Relaxed structures from a DFT study of interstitial F at the metastable form of the coincidence interface of tetragonal MoSi2(110) with O-terminated α-quartz SiO2(0001)

They can include metastable forms and reference structures, such as a clean host or a free molecule. Learned potentials proposed many of the starting structures, and made any amorphous part.

A periodic cell (FMo47O84Si129), relaxed in r2SCAN with the first 48 atoms held:
261
Lattice="13.5521 0 0 6.7438 11.755 0 -0.3492 -0.0214 22.9423" pbc="T T T"
Si 16.511 5.204 0.283
Si 14.201 8.97 0.311
Si 11.928 5.315 0.405
Si 16.348 10.415 0.366
Si 7.39 2.471 0.475
Si 7.372 5.053 0.524
Si 7.349 10.39 0.49
Si 11.913 10.464 0.505
Si 9.685 6.475 0.552
Si 2.932 2.704 0.697
Mo 14.153 3.912 0.733
Mo 16.514 7.814 0.707
Mo 9.684 11.626 0.666
Mo 9.665 3.846 0.772
Si 14.214 6.468 0.814
Mo 7.365 7.794 0.77
Mo 11.899 7.837 0.845
Mo 18.674 11.575 0.752
Mo 14.141 11.664 0.805
Si 5.2 1.276 0.875
Si 9.543 1.252 0.949
Mo 5.162 3.832 0.851
Si 5.188 6.374 0.884
Si 9.77 9.127 0.893
Si 18.676 9.068 0.992
Si 13.552 1.611 1.136
Si 11.629 4.915 20.429
Si 16.412 6.561 20.674
Si 6.897 3.696 20.789
Si 12.889 10.057 20.752
Si 10.749 0.169 20.889
Si 2.037 1.526 20.91
O 11.441 3.391 20.943
Si 7.869 8.209 20.998
O 2.691 5.187 21.535
O 13.506 8.804 21.571
O 2.252 0.127 21.681
O 7.321 2.45 21.734
O 11.479 5.898 21.707
O 16.265 7.817 21.652
O 6.627 4.956 21.784
O 17.121 10.687 21.896
O 12.354 11.065 21.929
O 11.217 1.247 22.045
O 7.086 9.258 22.014
O 1.825 2.641 22.101
O 8.364 7.029 22.054
Si 11.406 2.902 22.54
Mo 1.795 1.883 2.916
Si 8.571 3.204 2.942
Si 10.801 4.502 2.887
Si 15.304 4.527 2.924
Si 15.346 7.145 2.945
Si 13.054 8.453 2.945
Si 8.547 11.035 2.92
Si 13.063 11.019 2.933
Si 17.542 11.034 2.917
Si 4.024 0.561 2.975
Si 8.527 0.552 3.038
Mo 6.284 1.889 3.042
Mo 10.829 1.872 3.018
Si 4.043 3.227 2.995
Si 13.043 3.305 2.956
Si 6.298 4.48 2.957
Mo 4.03 5.83 3.04
Mo 8.552 5.825 2.971
Mo 13.067 5.839 2.992
Si 6.308 7.114 3.004
Si 10.816 7.13 2.974
Si 8.51 8.409 2.965
Si 17.527 8.419 3.044
Mo 6.292 9.728 3.042
Mo 15.319 9.729 3.04
Si 13.067 0.471 3.098
Mo 10.783 9.744 3.051
Si 5.184 1.249 5.219
Si 0.666 1.262 5.244
Si 9.713 1.264 5.234
Si 2.889 2.548 5.221
Si 11.936 2.562 5.248
Mo 14.198 3.85 5.225
Mo 9.691 3.862 5.245
Si 2.894 5.169 5.249
Si 7.441 5.168 5.223
Si 11.938 5.171 5.243
Si 5.147 6.463 5.232
Si 9.66 6.455 5.214
Si 14.169 6.47 5.21
Si 5.162 9.085 5.246
Si 9.676 9.083 5.233
Si 14.194 9.098 5.228
Si 16.423 10.385 5.238
Mo 9.647 11.711 5.243
Si 7.432 2.557 5.256
Mo 5.164 3.858 5.256
Mo 7.416 7.768 5.262
Mo 11.931 7.772 5.255
Mo 16.439 7.779 5.272
Si 7.412 10.37 5.263
Si 11.925 10.381 5.262
Mo 14.178 11.699 5.269
Mo 18.697 11.696 5.269
Si 4.028 0.585 7.462
Si 8.566 0.626 7.488
Si 13.05 0.602 7.512
Mo 1.768 1.909 7.492
Mo 6.306 1.907 7.505
Mo 10.809 1.923 7.497
Si 4.046 3.223 7.488
Si 8.585 3.222 7.548
Si 6.289 4.512 7.507
Si 15.324 4.504 7.534
Mo 4.026 5.829 7.482
Mo 8.558 5.809 7.522
Mo 13.069 5.806 7.52
Si 6.292 7.118 7.528
Si 10.819 7.122 7.483
Si 15.309 7.138 7.466
Si 8.534 8.416 7.519
Si 13.084 8.448 7.529
Si 17.584 8.437 7.493
Mo 6.278 9.716 7.485
Mo 10.788 9.728 7.498
Mo 15.278 9.755 7.545
Si 8.519 11.035 7.517
Si 13.045 11.049 7.534
Si 17.576 11.068 7.518
Si 13.06 3.206 7.565
Si 10.816 4.492 7.579
Mo 5.143 3.867 9.635
Mo 11.962 -0.006 9.676
Si 0.61 1.268 9.713
Si 5.103 1.276 9.67
Si 2.927 2.479 9.689
Si 9.697 6.469 9.732
Si 14.236 6.508 9.709
Mo 7.428 7.727 9.742
Mo 12.019 7.801 9.736
Mo 16.396 7.896 9.659
Si 16.408 10.497 9.705
Mo 9.584 11.669 9.691
Mo 14.112 11.74 9.745
Si 9.791 1.306 9.777
Si 7.363 2.592 9.775
Mo 14.304 3.844 9.823
Mo 9.722 3.881 9.841
Si 7.45 5.132 9.759
Si 12.046 5.086 9.818
Si 2.972 5.248 9.764
Si 5.088 6.474 9.772
Si 5.172 9.136 9.777
Si 9.709 9.05 9.772
Si 7.334 10.326 9.763
Si 11.863 10.392 9.776
Mo 14.257 9.146 10.433
Mo 11.997 2.455 10.804
Si 8.862 11.301 11.938
Si 6.667 0.554 11.954
O 9.818 3.743 11.973
Si 15.471 3.874 11.966
Si 7.425 6.79 11.984
Si 12.296 7.524 12.083
Si 16.566 8.436 12.067
O 3.377 3.175 12.383
O 5.313 1.277 12.54
O 12.451 1.922 12.614
O 15.385 9.52 12.653
O 7.498 11.712 12.748
O 8.454 5.858 12.838
F 16.252 7.023 12.782
O 9.509 10.117 12.829
O 6.043 6.735 12.889
O 13.497 6.844 12.931
O 17.949 8.871 12.864
O 11.217 8.023 13.186
O 7.503 0.138 13.284
Si 9.186 4.446 13.267
O 15.088 4.692 13.306
Si 4.362 2.315 13.373
Si 13.285 0.921 13.584
Si 5.317 7.886 13.784
Si 10.332 9.201 13.855
Si 15.062 10.609 13.857
O 8.037 3.535 14.034
Si 14.197 5.853 14.014
O 5.37 3.29 14.164
O 3.368 1.475 14.338
O 10.35 4.809 14.344
O 6.535 8.742 14.433
O 12.238 0.036 14.452
O 16.406 11.146 14.543
O 14.264 1.737 14.598
O 11.371 10.189 14.599
O 12.995 5.106 14.763
O 9.235 8.468 14.769
O 4.351 7.206 14.883
O 14.048 9.887 14.883
Si 6.748 3.446 15.023
O 15.132 6.695 15.03
Si 2.133 1.721 15.38
Si 11.532 4.974 15.426
Si 17.706 11.567 15.422
Si 7.779 8.588 15.462
Si 12.619 10.089 15.63
Si 16.566 6.928 15.761
O 6.59 4.812 15.867
O 6.855 2.173 16.035
O 2.324 3.164 16.053
O 10.66 1.173 16.253
O 11.258 6.325 16.282
O 7.58 7.246 16.301
O 11.631 3.656 16.353
O 7.8 9.901 16.377
O 2.203 0.535 16.473
O 12.379 8.782 16.518
O 17.988 10.347 16.453
O 12.63 11.468 16.454
O 3.329 5.579 16.579
O 16.371 8.226 16.711
Si 7.171 5.845 16.96
Si 6.457 1.057 17.146
Si 11.122 2.396 17.217
Si 2.595 4.28 17.186
Si 11.84 7.46 17.271
Si 8.4 11.035 17.338
Si 17.228 9.355 17.496
O 8.516 5.192 17.572
O 14.712 4.715 17.794
O 7.815 0.646 17.938
O 6.019 6.171 18.045
O 13.128 6.887 18.047
O 5.287 1.605 18.128
O 9.854 2.927 18.079
O 12.331 1.874 18.172
O 10.615 7.95 18.219
O 9.614 10.434 18.228
O 7.159 11.51 18.24
O 3.607 3.676 18.271
O 4.818 8.604 18.376
O 16.173 10.248 18.351
Si 9.251 4.302 18.696
Si 14.069 5.815 18.799
Si 15.236 11.399 19.014
Si 13.137 0.823 19.106
Si 4.448 2.595 19.109
Si 5.457 7.281 19.087
Si 10.245 9.238 19.128
O 10.474 5.176 19.317
O 15.281 6.597 19.51
O 8.131 3.96 19.795
O 13.116 5.027 19.826
O 11.617 9.711 19.823
O 14.034 10.735 19.849
O 9.463 0.523 19.989
O 0.666 1.589 20.039
O 3.364 1.798 20.013
O 5.523 3.379 20.013
O 4.329 6.575 19.978
O 6.758 7.716 19.958
O 18.796 11.712 19.963
O 9.142 8.814 20.24

A periodic cell (FMo47O84Si129), relaxed in r2SCAN with the first 48 atoms held:
261
Lattice="13.5521 0 0 6.7438 11.755 0 -0.3492 -0.0214 22.9423" pbc="T T T"
Si 16.511 5.204 0.283
Si 14.201 8.97 0.311
Si 11.928 5.315 0.405
Si 16.348 10.415 0.366
Si 7.39 2.471 0.475
Si 7.372 5.053 0.524
Si 7.349 10.39 0.49
Si 11.913 10.464 0.505
Si 9.685 6.475 0.552
Si 2.932 2.704 0.697
Mo 14.153 3.912 0.733
Mo 16.514 7.814 0.707
Mo 9.684 11.626 0.666
Mo 9.665 3.846 0.772
Si 14.214 6.468 0.814
Mo 7.365 7.794 0.77
Mo 11.899 7.837 0.845
Mo 18.674 11.575 0.752
Mo 14.141 11.664 0.805
Si 5.2 1.276 0.875
Si 9.543 1.252 0.949
Mo 5.162 3.832 0.851
Si 5.188 6.374 0.884
Si 9.77 9.127 0.893
Si 18.676 9.068 0.992
Si 13.552 1.611 1.136
Si 11.629 4.915 20.429
Si 16.412 6.561 20.674
Si 6.897 3.696 20.789
Si 12.889 10.057 20.752
Si 10.749 0.169 20.889
Si 2.037 1.526 20.91
O 11.441 3.391 20.943
Si 7.869 8.209 20.998
O 2.691 5.187 21.535
O 13.506 8.804 21.571
O 2.252 0.127 21.681
O 7.321 2.45 21.734
O 11.479 5.898 21.707
O 16.265 7.817 21.652
O 6.627 4.956 21.784
O 17.121 10.687 21.896
O 12.354 11.065 21.929
O 11.217 1.247 22.045
O 7.086 9.258 22.014
O 1.825 2.641 22.101
O 8.364 7.029 22.054
Si 11.406 2.902 22.54
Mo 1.791 1.878 2.916
Si 8.567 3.199 2.94
Si 10.798 4.496 2.886
Si 15.302 4.522 2.927
Si 15.345 7.14 2.947
Si 13.053 8.448 2.942
Si 8.542 11.03 2.919
Si 13.062 11.015 2.931
Si 17.54 11.027 2.917
Si 8.525 0.546 3.037
Si 4.02 0.557 2.973
Mo 6.28 1.886 3.042
Mo 10.826 1.866 3.019
Si 4.04 3.222 2.995
Si 13.04 3.3 2.957
Si 6.294 4.475 2.958
Mo 4.027 5.824 3.041
Mo 8.547 5.82 2.97
Mo 13.065 5.834 2.989
Si 6.303 7.109 3.006
Si 10.812 7.125 2.971
Si 8.505 8.403 2.963
Si 17.524 8.414 3.048
Mo 6.287 9.722 3.045
Mo 10.778 9.739 3.048
Mo 15.318 9.722 3.038
Si 13.062 0.467 3.098
Si 5.178 1.239 5.216
Si 0.659 1.252 5.245
Si 9.707 1.252 5.234
Si 2.882 2.539 5.224
Si 11.93 2.551 5.249
Mo 14.193 3.839 5.226
Mo 9.683 3.851 5.241
Si 7.434 5.158 5.222
Si 11.932 5.162 5.237
Si 9.653 6.444 5.208
Si 5.138 6.452 5.237
Si 14.166 6.462 5.212
Mo 11.925 7.763 5.243
Si 9.667 9.072 5.225
Si 14.192 9.087 5.221
Si 16.417 10.373 5.243
Mo 9.638 11.702 5.238
Si 7.425 2.546 5.255
Mo 5.155 3.851 5.26
Si 2.889 5.162 5.254
Mo 7.407 7.757 5.263
Mo 16.435 7.766 5.279
Si 5.153 9.074 5.253
Si 7.403 10.359 5.266
Si 11.919 10.372 5.252
Mo 14.171 11.69 5.265
Mo 18.691 11.684 5.273
Si 4.019 0.573 7.456
Si 8.556 0.603 7.49
Si 13.038 0.587 7.52
Mo 1.758 1.894 7.493
Mo 6.297 1.893 7.502
Mo 10.8 1.909 7.496
Si 4.038 3.209 7.49
Si 8.573 3.205 7.541
Si 6.281 4.496 7.511
Si 15.315 4.492 7.546
Mo 4.015 5.822 7.505
Mo 8.552 5.793 7.519
Mo 13.066 5.793 7.501
Si 6.287 7.104 7.526
Si 10.809 7.105 7.459
Si 15.301 7.135 7.485
Si 8.528 8.399 7.517
Si 13.084 8.442 7.519
Si 17.565 8.421 7.52
Mo 6.268 9.699 7.494
Mo 10.777 9.716 7.476
Mo 15.29 9.738 7.54
Si 8.509 11.021 7.511
Si 13.036 11.035 7.512
Si 17.569 11.05 7.527
Si 13.053 3.192 7.563
Si 10.81 4.475 7.57
Mo 5.136 3.844 9.639
Si 0.585 1.253 9.723
Si 5.094 1.252 9.67
Si 2.919 2.449 9.684
Si 9.718 6.438 9.721
Si 14.198 6.457 9.724
Mo 7.441 7.706 9.742
Mo 12.005 7.77 9.674
Mo 16.37 7.871 9.744
Si 11.829 10.379 9.733
Si 16.367 10.486 9.72
Mo 9.573 11.649 9.682
Mo 14.087 11.71 9.729
Mo 18.69 11.73 9.687
Si 9.776 1.283 9.765
Si 7.355 2.566 9.779
Mo 14.295 3.823 9.826
Mo 9.722 3.85 9.823
Si 7.461 5.101 9.765
Si 12.038 5.077 9.801
Si 2.964 5.227 9.788
Si 5.125 6.431 9.769
Si 9.715 9.025 9.761
Si 5.188 9.126 9.785
Si 7.339 10.314 9.765
Mo 14.148 9.101 10.374
Mo 11.934 2.473 10.824
Si 15.534 3.865 11.934
Si 8.875 11.305 11.938
Si 6.702 0.538 11.951
O 9.963 3.663 11.97
Si 7.578 6.733 11.965
Si 16.715 8.733 11.958
Si 12.344 7.745 12.123
O 3.433 3.162 12.378
F 13.229 9.183 12.427
O 5.336 1.239 12.534
O 12.439 1.942 12.634
O 7.503 11.741 12.715
O 8.653 5.83 12.794
O 18.094 8.769 12.825
O 15.719 9.699 12.823
O 6.225 6.65 12.914
O 13.393 6.728 12.852
O 9.518 10.172 12.89
O 11.092 7.98 13.14
O 15.211 4.794 13.221
O 7.586 0.214 13.273
Si 9.354 4.414 13.261
Si 4.434 2.318 13.365
Si 13.321 0.961 13.573
Si 5.454 7.801 13.757
Si 14.249 5.899 13.925
Si 10.359 9.215 13.871
Si 15.178 10.752 13.943
O 5.49 3.294 14.095
O 8.171 3.568 14.059
O 10.55 4.766 14.311
O 3.455 1.513 14.373
O 6.601 8.723 14.428
O 12.329 0.065 14.494
O 14.341 1.792 14.537
O 11.477 10.155 14.561
O 15.277 6.88 14.719
O 16.451 11.378 14.672
O 4.434 7.106 14.791
O 13.192 5.142 14.869
O 9.29 8.546 14.865
Si 6.841 3.471 14.998
O 14.166 10.017 14.959
Si 2.18 1.738 15.368
Si 11.675 5.036 15.434
Si 7.812 8.615 15.501
Si 17.807 11.676 15.489
Si 16.613 6.978 15.643
Si 12.693 10.147 15.629
O 6.632 4.839 15.835
O 6.916 2.214 16.032
O 2.344 3.166 16.074
O 11.336 6.434 16.188
O 10.818 1.302 16.282
O 7.606 7.267 16.325
O 2.21 0.524 16.432
O 7.75 9.915 16.427
O 12.603 11.542 16.425
O 11.728 3.798 16.468
O 3.217 5.633 16.507
O 18.052 10.443 16.514
O 16.468 8.296 16.568
O 12.487 8.857 16.557
Si 7.177 5.862 16.958
Si 6.465 1.106 17.134
Si 2.58 4.313 17.178
Si 11.886 7.526 17.246
Si 11.198 2.511 17.275
Si 8.391 11.065 17.342
Si 17.255 9.395 17.468
O 8.514 5.22 17.589
O 14.7 4.709 17.808
O 7.803 0.656 17.942
O 6.001 6.183 18.022
O 13.132 6.896 18.048
O 5.286 1.675 18.095
O 9.872 2.972 18.082
O 10.633 7.998 18.168
O 9.598 10.465 18.245
O 7.16 11.59 18.227
O 12.362 1.981 18.268
O 3.631 3.765 18.262
O 16.147 10.237 18.313
O 4.803 8.609 18.372
Si 9.25 4.33 18.707
Si 14.065 5.821 18.803
Si 15.229 11.394 19
Si 13.134 0.86 19.134
Si 4.436 2.642 19.092
Si 5.452 7.287 19.081
Si 10.242 9.253 19.117
O 10.469 5.205 19.332
O 15.283 6.6 19.507
O 8.128 3.963 19.795
O 13.114 5.034 19.831
O 11.61 9.715 19.829
O 14.033 10.728 19.843
O 9.465 0.506 19.977
O 3.335 1.83 19.972
O 5.513 3.387 20.026
O 4.328 6.578 19.976
O 6.754 7.717 19.955
O 18.792 11.716 19.954
O 0.648 1.596 20.09
O 9.142 8.796 20.221

A periodic cell (FMo47O84Si129), relaxed in r2SCAN with the first 48 atoms held:
261
Lattice="13.5521 0 0 6.7438 11.755 0 -0.3492 -0.0214 22.9423" pbc="T T T"
Si 16.511 5.204 0.283
Si 14.201 8.97 0.311
Si 11.928 5.315 0.405
Si 16.348 10.415 0.366
Si 7.39 2.471 0.475
Si 7.372 5.053 0.524
Si 7.349 10.39 0.49
Si 11.913 10.464 0.505
Si 9.685 6.475 0.552
Si 2.932 2.704 0.697
Mo 14.153 3.912 0.733
Mo 16.514 7.814 0.707
Mo 9.684 11.626 0.666
Mo 9.665 3.846 0.772
Si 14.214 6.468 0.814
Mo 7.365 7.794 0.77
Mo 11.899 7.837 0.845
Mo 18.674 11.575 0.752
Mo 14.141 11.664 0.805
Si 5.2 1.276 0.875
Si 9.543 1.252 0.949
Mo 5.162 3.832 0.851
Si 5.188 6.374 0.884
Si 9.77 9.127 0.893
Si 18.676 9.068 0.992
Si 13.552 1.611 1.136
Si 11.629 4.915 20.429
Si 16.412 6.561 20.674
Si 6.897 3.696 20.789
Si 12.889 10.057 20.752
Si 10.749 0.169 20.889
Si 2.037 1.526 20.91
O 11.441 3.391 20.943
Si 7.869 8.209 20.998
O 2.691 5.187 21.535
O 13.506 8.804 21.571
O 2.252 0.127 21.681
O 7.321 2.45 21.734
O 11.479 5.898 21.707
O 16.265 7.817 21.652
O 6.627 4.956 21.784
O 17.121 10.687 21.896
O 12.354 11.065 21.929
O 11.217 1.247 22.045
O 7.086 9.258 22.014
O 1.825 2.641 22.101
O 8.364 7.029 22.054
Si 11.406 2.902 22.54
Mo 1.792 1.88 2.917
Si 8.568 3.201 2.941
Si 10.799 4.498 2.887
Si 15.303 4.525 2.926
Si 15.345 7.142 2.947
Si 13.054 8.45 2.944
Si 8.544 11.033 2.921
Si 13.062 11.016 2.931
Si 17.541 11.03 2.918
Si 8.526 0.549 3.037
Si 4.022 0.559 2.974
Mo 6.282 1.886 3.043
Mo 10.828 1.868 3.019
Si 4.041 3.224 2.996
Si 13.042 3.303 2.957
Si 6.295 4.476 2.958
Mo 4.028 5.827 3.041
Mo 8.549 5.822 2.97
Mo 13.066 5.837 2.992
Si 6.304 7.111 3.005
Si 10.814 7.127 2.971
Si 8.507 8.406 2.963
Si 17.526 8.416 3.047
Mo 6.288 9.725 3.045
Mo 10.78 9.741 3.049
Mo 15.319 9.725 3.041
Si 13.064 0.469 3.099
Si 5.18 1.244 5.219
Si 0.662 1.257 5.247
Si 9.709 1.258 5.235
Si 2.885 2.543 5.225
Si 11.932 2.556 5.249
Mo 14.195 3.845 5.228
Mo 9.687 3.856 5.242
Si 7.437 5.162 5.222
Si 11.934 5.166 5.239
Si 9.654 6.448 5.21
Si 5.141 6.457 5.235
Si 14.168 6.465 5.213
Mo 11.928 7.767 5.249
Si 9.669 9.078 5.224
Si 14.193 9.09 5.224
Si 16.42 10.379 5.24
Mo 9.642 11.707 5.241
Si 7.428 2.55 5.258
Mo 5.158 3.856 5.257
Si 2.892 5.164 5.253
Mo 7.41 7.763 5.262
Mo 16.437 7.772 5.279
Si 5.156 9.079 5.252
Si 7.405 10.366 5.267
Si 11.921 10.377 5.256
Mo 14.177 11.689 5.268
Mo 18.692 11.69 5.273
Si 4.024 0.582 7.466
Si 8.559 0.618 7.491
Si 13.041 0.596 7.52
Mo 1.761 1.902 7.496
Mo 6.297 1.905 7.497
Mo 10.8 1.916 7.498
Si 4.043 3.215 7.493
Si 8.574 3.214 7.547
Si 6.285 4.502 7.511
Si 15.319 4.496 7.543
Mo 4.021 5.824 7.499
Mo 8.552 5.801 7.517
Mo 13.064 5.801 7.513
Si 6.288 7.112 7.523
Si 10.809 7.115 7.466
Si 15.308 7.134 7.484
Si 8.531 8.41 7.515
Si 13.08 8.441 7.517
Si 17.571 8.428 7.519
Mo 6.269 9.709 7.494
Mo 10.778 9.721 7.481
Si 8.513 11.03 7.514
Si 13.042 11.045 7.519
Si 17.571 11.057 7.523
Si 13.054 3.198 7.562
Si 10.809 4.484 7.572
Mo 15.284 9.728 7.558
Mo 5.144 3.853 9.643
Si 0.593 1.261 9.722
Si 5.127 1.259 9.7
Si 2.931 2.459 9.687
Si 9.697 6.461 9.716
Si 14.212 6.484 9.713
Mo 7.438 7.724 9.735
Mo 12.001 7.79 9.71
Mo 16.398 7.862 9.733
Si 11.851 10.384 9.715
Si 16.391 10.5 9.707
Mo 9.579 11.661 9.688
Mo 14.097 11.709 9.702
Mo 18.69 11.743 9.686
Si 9.769 1.304 9.78
Si 7.369 2.553 9.779
Mo 14.297 3.834 9.823
Mo 9.722 3.879 9.834
Si 7.455 5.112 9.763
Si 12.041 5.078 9.8
Si 2.97 5.232 9.773
Si 5.126 6.445 9.766
Si 5.189 9.133 9.792
Si 9.708 9.05 9.773
Si 7.339 10.33 9.763
Mo 14.195 9.154 10.408
Mo 11.955 2.472 10.822
Si 15.516 3.912 11.932
Si 6.482 0.249 12.05
O 9.912 3.729 11.971
Si 7.516 6.798 11.97
Si 16.611 8.688 11.963
Si 8.882 11.344 11.951
Si 12.25 7.599 12.06
O 3.407 3.224 12.394
O 5.331 1.354 12.507
F 12.447 10.627 12.514
O 12.444 1.969 12.636
O 0.753 0.009 12.718
O 15.44 9.612 12.7
O 8.549 5.856 12.802
O 6.147 6.769 12.896
O 13.476 6.932 12.892
O 17.91 8.826 12.935
O 9.546 10.247 12.923
O 7.671 0.288 13.199
O 15.194 4.887 13.189
O 11.205 8.1 13.181
Si 9.277 4.451 13.262
Si 4.41 2.36 13.37
Si 13.3 0.965 13.581
Si 5.343 7.849 13.794
Si 14.233 5.955 13.937
Si 10.293 9.22 13.903
Si 15.081 10.738 13.879
O 8.12 3.582 14.06
O 5.425 3.336 14.16
O 3.412 1.529 14.35
O 10.463 4.835 14.314
O 12.267 0.062 14.451
O 6.449 8.774 14.518
O 14.299 1.772 14.585
O 9.121 8.395 14.636
O 16.426 11.179 14.632
O 13.11 5.157 14.755
O 15.222 6.873 14.829
O 4.371 7.058 14.803
O 13.995 10.021 14.834
O 11.224 10.083 14.886
Si 6.805 3.489 15.016
Si 2.166 1.769 15.374
Si 11.627 5.048 15.408
Si 17.749 11.639 15.448
Si 7.757 8.616 15.465
Si 16.585 6.982 15.707
Si 12.623 10.126 15.694
O 6.637 4.869 15.846
O 6.896 2.23 16.05
O 2.337 3.228 16.022
O 10.721 1.287 16.208
O 11.352 6.444 16.194
O 7.897 9.964 16.314
O 11.703 3.769 16.395
O 7.568 7.321 16.378
O 2.228 0.613 16.501
O 18.053 10.468 16.531
O 12.622 11.538 16.462
O 3.208 5.666 16.604
O 16.464 8.327 16.59
O 12.605 8.832 16.645
Si 7.175 5.886 16.974
Si 6.473 1.113 17.151
Si 11.167 2.481 17.21
Si 2.57 4.31 17.192
Si 11.904 7.519 17.273
Si 8.424 11.089 17.328
Si 17.264 9.416 17.488
O 8.52 5.246 17.596
O 14.681 4.673 17.825
O 7.821 0.674 17.95
O 5.994 6.174 18.042
O 5.299 1.663 18.126
O 9.873 2.979 18.052
O 13.099 6.842 18.102
O 10.627 8.016 18.148
O 12.345 1.921 18.181
O 7.144 11.532 18.198
O 3.614 3.723 18.257
O 16.161 10.253 18.34
O 9.607 10.486 18.26
O 4.814 8.618 18.377
Si 9.252 4.331 18.698
Si 14.065 5.785 18.831
Si 15.23 11.408 19.013
Si 13.134 0.836 19.093
Si 4.44 2.633 19.105
Si 5.451 7.291 19.088
Si 10.242 9.26 19.117
O 10.48 5.2 19.322
O 15.288 6.584 19.503
O 8.131 3.956 19.788
O 11.611 9.706 19.832
O 14.028 10.738 19.843
O 13.134 4.999 19.875
O 18.788 11.724 19.945
O 9.459 0.522 19.995
O 0.666 1.576 20.04
O 3.351 1.825 19.998
O 5.51 3.402 20.028
O 4.328 6.585 19.982
O 6.755 7.718 19.958
O 9.141 8.795 20.217
